Relaxed structures from a DFT study of an O vacancy near the interface of amorphous Al2O3 on amorphous InGaZn4O7

They can include metastable forms and reference structures, such as a clean host or a free molecule. Learned potentials proposed many of the starting structures, and made any amorphous part.

A periodic cell (Al52Ga11In11O154Zn44, charge +2), relaxed in r2SCAN:
272
Lattice="11 0 0 0 11 0 0 0 25.5228" pbc="T T T"
Zn 3.631 4.423 0.035
O 2.238 0.337 0.061
Al 3.674 1.371 0.071
Zn 0.607 1.345 0.214
O 5.591 3.946 0.164
O 8.605 7.761 0.181
Al 10.745 4.593 0.345
Zn 2.312 6.979 0.356
Zn 10.57 7.921 0.379
Zn 5.139 8.655 0.367
Ga 6.697 0.521 0.513
In 7.596 5.828 0.637
O 7.053 9.749 0.59
O 3.257 8.848 0.791
Zn 8.661 2.345 1.414
O 3.03 5.612 1.447
O 6.057 7.211 1.431
O 3.995 1.909 1.729
O 10.454 1.579 1.84
O 6.912 1.391 2.129
O 7.791 4.02 2.068
O 10.885 4.495 2.139
O 0.894 7.63 2.072
In 7.772 8.469 2.133
In 5.742 3.216 2.263
Zn 4.498 6.546 2.372
Zn 1.376 5.732 2.566
O 8.764 6.645 2.615
Zn 2.373 8.912 2.614
Zn 10.706 10.929 2.821
Ga 3.061 0.97 3.045
O 9.54 9.392 3.008
O 1.679 10.695 3.07
Zn 0.34 2.816 3.171
O 4.917 4.897 3.321
Zn 10.482 7.679 3.478
O 3.8 7.909 3.63
In 8.938 4.848 3.664
O 6.954 9.578 3.687
Zn 6.338 0.615 3.832
O 2.166 2.442 3.821
O 4.418 10.993 3.818
O 5.467 2.507 4.415
Zn 5.232 9.002 4.436
O 1.94 5.468 4.457
In 3.452 3.876 4.591
O 10.189 3.396 4.716
Ga 8.653 10.007 4.653
O 10.28 0.184 4.835
Zn 5.734 5.791 4.846
O 0.941 8.397 4.814
O 9.935 6.346 5.115
Zn 2.612 7.298 5.075
Zn 1.068 10.362 5.156
O 7.548 5.034 5.306
O 7.647 0.426 5.396
O 6.345 7.412 5.604
Zn 4.32 0.62 5.67
In 0.358 4.864 5.768
Zn 9.393 1.594 5.919
O 8.899 8.667 5.917
Ga 8.115 6.878 5.979
O 4.612 4.679 6.089
O 2.454 0.337 6.171
In 6.423 3.279 6.181
O 4.946 9.77 6.23
In 10.789 7.995 6.551
O 1.727 3.623 6.757
O 3.221 7.698 6.865
Zn 6.598 10.737 6.898
Zn 1.447 1.699 6.963
O 5.406 1.454 7.11
O 8.162 2.495 7.163
Zn 5.322 8.116 7.223
Zn 2.889 9.637 7.299
O 0.826 9.524 7.435
O 0.495 6.209 7.503
O 10.665 1.513 7.624
O 8.582 6.824 7.84
Zn 4.561 5.085 7.976
O 6.136 3.997 8.256
Zn 2.268 6.864 8.283
O 6.696 9.533 8.412
O 5.488 6.727 8.549
Zn 4.125 1.216 8.553
Zn 9.62 2.868 8.559
Ga 1.826 3.874 8.599
Zn 10.982 10.816 8.553
Zn 6.855 2.246 8.714
Zn 7.18 5.596 8.826
Zn 10.123 5.731 8.925
O 3.782 10.325 8.922
O 2.526 2.202 9.004
O 3.009 5.16 9.164
In 8.242 8.441 9.283
O 8.68 4.448 9.39
O 0.27 4.04 9.543
O 9.489 10.102 9.676
O 2.135 7.794 9.929
O 5.596 1.312 9.963
Zn 5.6 10.187 9.984
O 8.432 1.975 10.109
O 1.093 0.017 10.198
O 10.19 7.068 10.375
Zn 5.354 7.306 10.354
O 7.355 6.986 10.565
In 2.747 9.652 10.641
Ga 8.451 0.273 10.766
In 1.99 1.756 11.012
Ga 8.24 3.628 11.03
Ga 0.862 7.28 11.109
Zn 3.271 5.086 11.181
O 4.646 8.879 11.237
O 7.181 10.066 11.202
Ga 5.285 2.362 11.413
O 6.452 3.806 11.424
Zn 10.816 10.213 11.39
Zn 0.142 4.397 11.546
O 3.628 3.183 11.707
Zn 8.851 6.772 11.819
O 3.154 0.281 11.943
O 4.713 6.171 11.881
O 1.529 5.755 12.015
O 9.264 4.816 12.051
O 0.758 8.782 12.143
O 0.483 2.594 12.195
O 9.497 0.251 12.292
Zn 6.222 5.345 12.56
Zn 4.664 7.901 12.969
Zn 7.514 9.486 12.979
O 5.448 1.436 13.061
O 8.202 2.513 13.158
Ga 9.973 1.826 13.25
O 8.754 7.957 13.406
Al 3.914 0.485 13.487
O 2.951 7.534 13.789
Zn 10.732 8.45 13.791
Zn 4.115 3.245 13.917
Zn 8.77 4.373 13.948
Al 1.899 6.106 13.916
O 6.246 8.324 14.144
Zn 1.427 2.565 14.15
O 2.591 4.437 14.166
O 7.201 5.461 14.193
O 0.159 1.04 14.342
Ga 6.902 1.763 14.32
O 0.215 6.64 14.253
O 10.371 3.564 14.449
O 4.149 9.963 14.386
O 3.123 1.664 14.466
O 7.108 10.775 14.527
Al 7.676 7.314 14.9
Al 2.791 8.843 14.95
O 1.157 9.499 14.87
O 5.58 2.96 15.34
Al 5.742 9.751 15.278
Al 0.298 10.873 15.588
O 7.964 1.697 15.886
Al 6.217 4.964 15.887
O 4.453 5.311 15.934
Al 2.749 4.574 16.049
O 1.916 6.135 15.952
Al 0.189 6.728 16.045
O 9.176 7.515 16.033
O 9.642 10.21 15.969
Al 10.743 3.733 16.134
Al 8.036 10.943 16.142
O 1.478 3.256 16.177
O 6.678 6.663 16.237
O 5.407 0.171 16.535
O 3.319 8.359 16.562
O 10.356 5.346 16.732
O 6.783 9.15 16.656
O 7.689 4.288 16.775
Al 5.028 1.878 16.855
O 0.913 0.541 17.01
O 0.425 8.175 17.131
Al 9.771 8.821 17.078
O 9.94 2.811 17.312
Al 1.684 1.987 17.443
Al 3.634 6.443 17.378
Al 8.085 2.553 17.495
Al 8.785 5.437 17.603
O 3.436 1.645 17.713
O 3.082 4.687 17.825
Al 6.521 7.539 17.796
O 7.769 0.111 17.901
Al 2.042 8.638 17.855
O 6.205 2.552 18.032
Al 6.148 10.361 18.046
O 5.135 6.519 18.373
O 7.88 6.641 18.555
O 2.568 7.173 18.617
O 9.503 9.436 18.71
O 2.382 10.107 18.757
O 1.2 2.897 18.878
O 5.896 8.859 18.97
Al 10.271 3.066 19.141
O 9.27 4.603 19.138
Al 3.44 0.495 19.163
O 8.796 1.976 19.175
Al 8.994 0.195 19.302
O 5.194 0.273 19.33
Al 2.553 4.151 19.411
Al 5.811 3.13 19.656
O 3.997 3.1 20.029
O 6.535 4.72 20.031
O 1.227 5.276 20.039
Al 5.275 5.959 20.05
O 0.842 8.46 20.051
Al 10.106 8.539 20.089
O 10.746 0.285 20.235
Al 8.254 5.65 20.173
Al 2.13 6.946 20.316
Al 1.296 10.196 20.348
O 9.426 7.025 20.481
Al 5.062 8.687 20.55
O 3.657 5.599 20.614
O 7.81 10.798 20.6
O 2.529 0.499 20.717
Al 6.184 0.409 20.931
O 10.654 3.031 20.947
O 3.35 8.368 20.967
O 5.985 2.145 21.112
O 5.928 7.216 21.136
Al 0.673 4.378 21.427
O 5.343 10.016 21.644
Al 10.828 1.429 21.681
O 9.632 9.223 21.67
Al 4.313 2.678 21.807
O 2.29 3.764 22.045
O 8.435 5.579 22.037
O 1.89 6.646 22.12
Al 9.102 7.318 22.205
O 1.046 10.097 22.3
Al 8.469 10.488 22.252
Al 2.439 0.349 22.525
O 9.309 1.139 22.532
Al 3.368 5.359 22.496
O 4.048 1.176 22.723
Al 3.023 8.102 22.738
O 4.79 4.117 22.789
O 1.156 1.623 22.941
O 6.882 0.369 22.976
O 10.863 4.828 22.957
O 7.696 7.988 22.984
O 4.278 6.869 23.124
Al 6.039 7.261 23.054
Al 9.031 4.596 23.339
O 10.506 7.515 23.293
Al 10.696 9.345 23.346
O 7.624 3.404 23.393
Al 5.12 10.597 23.386
O 3.315 9.889 23.492
Al 7.968 1.687 23.55
Al 0.891 6.368 23.654
Al 1.729 3.268 23.778
O 9.024 9.968 23.914
Al 6.107 4.248 23.978
O 2.359 5.113 24.082
O 5.817 8.901 24.09
O 6.593 5.918 24.184
O 2.006 7.888 24.218
Al 7.757 8.907 24.562
O 3.111 2.752 24.755
Al 2.187 9.602 25.016
O 5.099 0.441 25.091
O 0.472 3.174 25.111
O 9.135 4.75 25.127
O 0.366 9.575 25.059
O 8.063 1.5 25.281
O 0.413 6.157 25.423

A periodic cell (Al52Ga11In11O154Zn44), relaxed in r2SCAN:
272
Lattice="11 0 0 0 11 0 0 0 25.5228" pbc="T T T"
O 2.182 0.343 0.004
Zn 3.584 4.423 0.044
Al 3.627 1.371 0.058
Zn 0.563 1.35 0.232
O 5.542 3.927 0.169
O 8.561 7.753 0.163
Al 10.689 4.59 0.362
Zn 2.235 6.995 0.412
Zn 10.515 7.911 0.436
Zn 5.09 8.632 0.382
Ga 6.652 0.506 0.519
O 7.014 9.737 0.584
In 7.557 5.809 0.659
O 3.213 8.857 0.806
Zn 8.623 2.305 1.435
O 2.995 5.61 1.448
O 6.009 7.193 1.429
O 3.965 1.88 1.718
O 10.423 1.556 1.849
O 6.882 1.366 2.128
O 7.763 3.986 2.07
O 10.855 4.477 2.15
O 0.876 7.606 2.086
In 7.747 8.447 2.122
In 5.704 3.198 2.289
Zn 4.466 6.517 2.402
Zn 1.358 5.7 2.598
O 8.704 6.598 2.562
Zn 2.366 8.897 2.661
Zn 10.73 10.892 2.822
O 9.537 9.361 2.955
O 1.677 10.68 3.034
Ga 3.053 0.949 3.061
Zn 0.332 2.781 3.18
O 4.867 4.874 3.343
Zn 10.478 7.673 3.528
O 3.792 7.895 3.646
In 8.936 4.822 3.656
O 6.942 9.556 3.666
O 2.161 2.429 3.809
O 4.41 10.97 3.817
Zn 6.318 0.606 3.851
O 5.497 2.499 4.391
O 1.941 5.457 4.461
Zn 5.263 8.933 4.478
Ga 8.646 9.995 4.61
O 10.191 3.358 4.713
In 3.414 3.842 4.684
O 10.279 0.147 4.804
O 0.921 8.352 4.838
Zn 5.727 5.743 4.867
O 9.954 6.287 5.054
Zn 2.604 7.285 5.106
O 7.557 5.013 5.293
Zn 1.004 10.295 5.273
O 7.662 0.41 5.364
O 6.338 7.374 5.612
Zn 4.318 0.531 5.685
In 0.365 4.82 5.772
O 8.919 8.612 5.798
Zn 9.433 1.57 5.909
Ga 8.113 6.849 5.961
O 4.641 4.641 6.117
O 2.465 0.249 6.166
In 6.452 3.221 6.191
O 5.016 9.734 6.241
In 10.746 7.922 6.602
O 1.838 3.593 6.652
O 3.256 7.691 6.868
Zn 6.646 10.751 6.916
O 5.42 1.425 7.039
Zn 1.548 1.658 7.004
O 8.207 2.454 7.145
Zn 5.393 8.127 7.304
O 0.798 9.508 7.376
Zn 2.895 9.594 7.366
O 0.553 6.157 7.474
O 10.726 1.491 7.566
O 8.724 6.87 7.774
Zn 4.662 5.08 8.007
O 6.23 3.99 8.223
Zn 2.337 6.802 8.276
O 6.79 9.511 8.39
Zn 9.709 2.851 8.542
Ga 1.973 3.837 8.518
Zn 4.248 1.151 8.564
O 5.555 6.712 8.593
Zn 0.052 10.825 8.553
O 2.58 2.111 8.83
Zn 6.996 2.302 8.791
Zn 7.271 5.58 8.884
O 3.872 10.256 8.944
Zn 10.184 5.72 8.966
O 3.089 5.134 9.153
In 8.372 8.471 9.293
O 0.383 3.989 9.401
O 8.769 4.419 9.36
O 9.592 10.133 9.684
O 5.713 1.273 9.91
O 2.184 7.773 9.884
Zn 5.701 10.12 10.017
O 8.574 1.973 10.073
O 1.231 10.967 10.148
O 10.252 7.141 10.327
O 7.478 6.994 10.457
Zn 5.506 7.155 10.486
In 2.866 9.565 10.707
Ga 8.571 0.308 10.813
In 2.151 1.693 10.926
Ga 8.391 3.612 11.12
Ga 0.921 7.261 11.085
O 7.301 10.075 11.181
O 6.564 3.811 11.293
Zn 3.429 5.044 11.258
O 4.751 8.766 11.28
Ga 5.394 2.367 11.363
O 3.695 3.109 11.388
Zn 0.375 4.352 11.364
Zn 10.939 10.203 11.365
O 3.286 0.239 11.936
O 9.576 4.87 11.852
Zn 8.789 6.795 11.86
O 1.639 5.755 12.011
O 4.919 6.012 12.03
O 0.703 2.608 12.13
O 0.939 8.787 12.104
O 9.701 0.311 12.276
O 5.715 1.309 12.919
O 8.421 2.562 12.869
Zn 6.237 4.887 12.989
Zn 4.727 7.712 13.048
Zn 7.543 9.586 13.007
Ga 10.176 1.956 13.174
O 8.905 8.212 13.279
Al 4.138 0.518 13.429
O 7.799 5.871 13.694
Zn 10.774 8.528 13.699
Zn 9.581 5.133 13.808
O 2.924 7.527 13.809
Ga 6.955 2.42 14.025
Al 1.916 6.063 13.964
Zn 1.699 2.615 14.101
Zn 4.534 3.418 14.176
O 2.735 4.436 14.188
O 0.118 6.582 14.164
O 6.265 8.276 14.156
O 0.345 1.158 14.317
O 3.438 1.792 14.354
O 10.484 3.595 14.383
O 4.163 9.979 14.381
O 7.144 10.631 14.609
Al 7.714 7.301 14.795
O 1.123 9.517 14.842
Al 2.781 8.89 14.903
Al 5.745 9.728 15.271
Al 0.337 10.955 15.525
O 7.716 1.926 15.736
O 4.287 5.811 15.917
O 1.736 6.05 15.924
O 9.187 7.697 15.916
O 9.658 10.419 15.946
Al 8.06 0.208 15.97
Al 0.052 6.755 16.004
Al 10.745 3.726 16.091
Al 2.876 4.538 16.075
O 1.497 3.253 16.207
O 4.72 3.426 16.226
O 6.894 6.472 16.221
Al 5.784 5.04 16.541
O 5.3 0.19 16.574
O 10.106 5.353 16.558
O 3.154 8.408 16.564
O 6.451 8.984 16.729
O 0.913 0.529 17.007
Al 9.747 8.973 16.993
Al 4.857 1.85 17.066
O 7.362 4.227 17.07
O 0.342 8.187 17.134
O 9.826 2.821 17.23
Al 3.478 6.583 17.332
Al 1.623 1.995 17.483
Al 7.928 2.552 17.516
Al 8.574 5.434 17.526
O 7.716 0.092 17.744
Al 6.485 7.515 17.763
O 3.301 1.587 17.908
O 3.021 4.809 17.858
Al 1.923 8.687 17.854
Al 6.054 10.293 17.994
O 6.156 2.352 18.217
O 5.168 6.326 18.241
O 7.819 6.66 18.592
O 2.555 7.278 18.666
O 9.453 9.466 18.677
O 2.239 10.095 18.828
O 1.097 2.963 18.868
O 5.815 8.779 19.02
O 8.757 1.957 19.135
Al 10.194 3.093 19.087
O 9.226 4.627 19.075
Al 8.917 0.187 19.241
Al 3.346 0.406 19.245
O 5.097 0.155 19.364
Al 2.506 4.206 19.406
Al 5.761 3.11 19.739
Al 5.243 5.941 20.028
O 3.945 3.156 20.065
O 6.501 4.699 20.065
O 1.181 5.314 20.061
O 0.755 8.445 20.109
Al 10.024 8.536 20.058
Al 8.236 5.645 20.152
O 10.681 0.281 20.254
Al 2.071 6.986 20.346
Al 1.201 10.181 20.414
O 9.39 7.014 20.477
O 3.617 5.641 20.612
Al 4.999 8.677 20.588
O 7.741 10.809 20.56
O 2.453 0.473 20.788
Al 6.103 0.377 20.913
O 10.57 3.052 20.924
O 3.284 8.39 21.015
O 5.857 7.189 21.15
O 5.877 2.099 21.171
Al 0.616 4.374 21.416
O 9.546 9.212 21.647
Al 10.75 1.454 21.665
O 5.297 9.998 21.685
Al 4.199 2.678 21.839
O 2.243 3.759 22.044
O 8.405 5.567 22.027
O 1.849 6.649 22.145
Al 9.054 7.318 22.194
Al 8.413 10.495 22.227
O 0.965 10.091 22.356
O 9.238 1.146 22.516
Al 3.317 5.367 22.502
Al 2.353 0.345 22.588
O 3.956 1.177 22.776
O 4.727 4.116 22.805
Al 2.975 8.098 22.779
O 1.068 1.643 22.939
O 6.838 0.347 22.987
O 10.824 4.808 22.963
O 7.642 7.968 22.983
Al 5.99 7.24 23.066
O 4.228 6.862 23.154
Al 8.981 4.591 23.341
O 10.456 7.509 23.285
O 7.57 3.396 23.392
Al 10.63 9.331 23.378
Al 5.067 10.585 23.407
O 3.26 9.871 23.515
Al 7.907 1.677 23.555
Al 0.841 6.365 23.672
Al 1.657 3.286 23.787
O 8.97 9.963 23.898
Al 6.053 4.237 23.988
O 2.298 5.107 24.085
O 5.767 8.882 24.102
O 6.552 5.901 24.188
O 1.951 7.876 24.249
Al 7.705 8.899 24.556
O 3.04 2.761 24.769
Al 2.128 9.59 25.039
O 5.055 0.433 25.094
O 0.412 3.174 25.125
O 9.086 4.742 25.125
O 0.304 9.554 25.093
O 8.02 1.488 25.281
O 0.35 6.152 25.433

A periodic cell (Al52Ga11In11O154Zn44, charge +2), relaxed in HSE06:
272
Lattice="11 0 0 0 11 0 0 0 25.5228" pbc="T T T"
O 2.247 0.337 0.035
Al 3.684 1.367 0.045
Zn 3.647 4.416 0.023
O 5.597 3.93 0.148
Zn 0.62 1.359 0.174
O 8.619 7.776 0.173
Al 10.768 4.607 0.314
Zn 2.329 6.975 0.312
Zn 5.152 8.661 0.345
Zn 10.586 7.928 0.359
Ga 6.708 0.524 0.491
In 7.63 5.849 0.63
O 7.066 9.755 0.568
O 3.261 8.846 0.76
Zn 8.671 2.346 1.389
O 3.049 5.629 1.421
O 6.07 7.223 1.409
O 4.011 1.902 1.703
O 10.473 1.587 1.811
O 7.813 4.027 2.046
O 6.919 1.39 2.104
O 10.921 4.506 2.096
O 0.891 7.634 2.077
In 7.776 8.474 2.108
In 5.778 3.224 2.234
Zn 4.508 6.562 2.354
Zn 1.397 5.741 2.541
O 8.734 6.637 2.59
Zn 2.382 8.914 2.575
Zn 10.687 10.936 2.778
Ga 3.074 0.988 3.021
O 9.538 9.389 2.982
O 1.687 10.709 3.038
Zn 0.348 2.841 3.143
O 4.931 4.907 3.284
Zn 10.483 7.688 3.477
O 3.802 7.923 3.618
O 6.959 9.585 3.648
In 8.934 4.857 3.652
O 4.406 0.039 3.849
Zn 6.324 0.655 3.834
O 2.191 2.459 3.799
O 5.547 2.558 4.358
O 1.957 5.472 4.444
Zn 5.266 8.985 4.425
In 3.478 3.895 4.525
Ga 8.64 10 4.62
O 10.205 3.443 4.671
O 10.263 0.181 4.799
Zn 5.754 5.755 4.838
O 0.942 8.42 4.836
Zn 1.068 10.383 5.046
O 9.948 6.357 5.08
Zn 2.614 7.317 5.067
O 7.567 5.037 5.304
O 7.642 0.402 5.391
O 6.336 7.396 5.583
Zn 4.231 0.516 5.72
In 0.371 4.871 5.738
Ga 8.111 6.882 5.947
O 8.899 8.658 5.875
Zn 9.354 1.523 5.952
O 4.596 4.655 6.059
O 2.362 0.267 6.214
In 6.404 3.255 6.17
O 4.972 9.736 6.212
In 10.772 7.987 6.536
O 1.655 3.602 6.78
O 3.184 7.692 6.881
Zn 6.57 10.74 6.893
Zn 1.407 1.686 6.997
O 5.343 1.449 7.073
O 8.124 2.468 7.163
Zn 5.263 8.087 7.198
Zn 2.762 9.597 7.372
O 0.47 6.193 7.475
O 10.616 1.452 7.637
O 0.766 9.385 7.611
O 8.578 6.848 7.808
Zn 4.537 5.082 7.955
O 6.12 4.001 8.217
Zn 2.209 6.863 8.306
O 6.702 9.588 8.442
O 5.479 6.722 8.537
Zn 4.099 1.211 8.56
Zn 9.595 2.84 8.563
Ga 1.793 3.863 8.61
Zn 10.944 10.78 8.599
Zn 6.826 2.262 8.721
Zn 7.171 5.61 8.764
Zn 10.125 5.728 8.926
O 3.758 10.316 8.915
O 2.481 2.184 9.009
O 2.986 5.144 9.148
In 8.229 8.451 9.219
O 8.653 4.458 9.352
O 0.237 4.024 9.55
O 9.439 10.086 9.727
O 5.562 1.338 9.954
O 2.161 7.768 9.979
Zn 5.595 10.202 10.008
O 8.412 1.989 10.12
O 1.09 10.997 10.226
O 10.229 7.02 10.393
Zn 5.373 7.296 10.357
O 7.378 7.044 10.527
In 2.752 9.643 10.635
Ga 8.429 0.291 10.801
In 1.982 1.737 11.028
Ga 8.215 3.662 10.987
Ga 0.877 7.265 11.148
Zn 3.27 5.081 11.185
O 4.641 8.868 11.228
O 7.105 10.192 11.295
Ga 5.263 2.354 11.427
O 6.444 3.788 11.444
Zn 10.803 10.189 11.4
Zn 0.127 4.388 11.562
O 3.606 3.168 11.684
Zn 8.851 6.783 11.795
O 3.17 0.267 11.931
O 4.724 6.166 11.882
O 9.232 4.803 12.041
O 1.532 5.734 12.044
O 0.477 2.582 12.202
O 0.72 8.759 12.172
O 9.511 0.264 12.289
Zn 6.19 5.304 12.605
Zn 4.65 7.905 12.968
Zn 7.49 9.483 13.001
O 5.417 1.466 13.094
O 8.195 2.494 13.225
Ga 9.962 1.817 13.259
O 8.73 7.945 13.403
Al 3.897 0.474 13.489
O 2.947 7.539 13.806
Zn 10.718 8.438 13.829
Zn 8.76 4.352 13.944
Al 1.911 6.101 13.943
Zn 4.103 3.193 13.963
Zn 1.395 2.581 14.166
O 2.625 4.443 14.192
O 7.183 5.443 14.22
O 6.235 8.326 14.166
O 0.232 6.638 14.279
O 0.125 1.058 14.381
O 3.066 1.636 14.441
Ga 6.889 1.752 14.364
O 4.144 9.965 14.402
O 10.394 3.602 14.459
O 7.097 10.779 14.563
Al 7.68 7.327 14.909
O 1.154 9.513 14.895
Al 2.782 8.846 14.968
Al 5.734 9.751 15.302
O 5.559 2.925 15.385
Al 0.3 10.889 15.612
O 7.951 1.688 15.931
Al 6.23 4.984 15.911
O 4.471 5.328 15.956
O 1.926 6.135 15.971
O 9.191 7.549 16.017
O 9.645 10.228 15.997
Al 10.756 3.76 16.143
Al 2.769 4.582 16.065
Al 0.202 6.733 16.063
O 1.488 3.273 16.193
Al 8.029 10.939 16.173
O 6.711 6.668 16.256
O 5.404 0.16 16.566
O 3.318 8.361 16.574
O 10.35 5.367 16.748
O 6.776 9.144 16.673
O 7.684 4.286 16.795
Al 5.051 1.868 16.898
O 0.924 0.56 17.026
O 0.432 8.175 17.146
Al 9.784 8.83 17.083
O 9.945 2.844 17.318
Al 3.649 6.446 17.388
Al 1.698 2.002 17.452
Al 8.096 2.56 17.513
Al 8.786 5.42 17.624
O 3.446 1.647 17.732
O 3.105 4.688 17.836
Al 6.538 7.542 17.81
O 7.77 0.086 17.928
Al 2.047 8.633 17.868
O 6.224 2.549 18.067
Al 6.152 10.35 18.064
O 5.148 6.528 18.381
O 7.893 6.636 18.567
O 2.581 7.171 18.622
O 9.521 9.433 18.718
O 2.384 10.103 18.761
O 1.212 2.908 18.885
O 5.915 8.854 18.989
Al 10.286 3.065 19.142
Al 3.445 0.483 19.164
O 8.826 1.961 19.164
O 9.27 4.595 19.157
Al 9.006 0.185 19.308
O 5.196 0.264 19.34
Al 2.568 4.154 19.417
Al 5.818 3.14 19.674
O 4.01 3.113 20.041
O 6.542 4.728 20.042
O 1.246 5.277 20.041
Al 5.286 5.967 20.056
O 0.858 8.46 20.055
Al 10.123 8.537 20.092
O 10.755 0.281 20.238
Al 8.262 5.656 20.181
Al 2.152 6.942 20.317
Al 1.302 10.198 20.347
O 9.436 7.029 20.483
O 3.672 5.604 20.618
Al 5.079 8.687 20.558
O 7.821 10.805 20.606
O 2.534 0.498 20.713
Al 6.194 0.413 20.934
O 10.67 3.028 20.946
O 3.37 8.365 20.964
O 5.991 2.147 21.119
O 5.939 7.218 21.145
Al 0.687 4.375 21.421
O 5.356 10.02 21.644
Al 10.843 1.424 21.676
O 9.64 9.224 21.666
Al 4.321 2.683 21.812
O 2.303 3.768 22.041
O 8.443 5.589 22.036
O 1.908 6.646 22.112
Al 9.111 7.325 22.201
Al 8.485 10.497 22.248
O 1.05 10.111 22.296
Al 2.447 0.352 22.517
O 9.324 1.143 22.528
Al 3.38 5.361 22.492
O 4.052 1.179 22.719
Al 3.044 8.1 22.727
O 4.801 4.118 22.794
O 1.169 1.627 22.931
O 10.873 4.839 22.94
O 6.895 0.375 22.967
O 7.708 7.985 22.986
O 4.292 6.868 23.127
Al 6.053 7.26 23.055
Al 9.044 4.609 23.332
O 10.518 7.521 23.278
Al 10.707 9.346 23.332
O 7.643 3.413 23.389
Al 5.129 10.597 23.376
Al 7.979 1.694 23.534
O 3.326 9.891 23.474
Al 0.899 6.373 23.63
Al 1.742 3.276 23.762
O 9.037 9.97 23.903
Al 6.124 4.252 23.976
O 2.371 5.118 24.072
O 5.829 8.903 24.073
O 6.605 5.919 24.191
O 2.012 7.899 24.189
Al 7.77 8.913 24.55
O 3.107 2.752 24.751
O 0.378 9.578 25.041
Al 2.194 9.606 24.987
O 5.109 0.437 25.076
O 0.476 3.185 25.077
O 9.153 4.771 25.112
O 8.069 1.504 25.26
O 0.431 6.172 25.4
